Relaxed crystal structures

MgHg2CdTe4 (I-4), relaxed in r2SCAN+rVV10:
{"group": "I-4", "cell": {"a": 6.494, "c": 13.031}, "sites": [["Hg", "2a", 0, 0, 0], ["Cd", "2b", 0, 0, 0.5], ["Hg", "2c", 0, 0.5, 0.25], ["Mg", "2d", 0, 0.5, 0.75], ["Te", "8g", 0.2538, 0.2474, 0.1262]]}
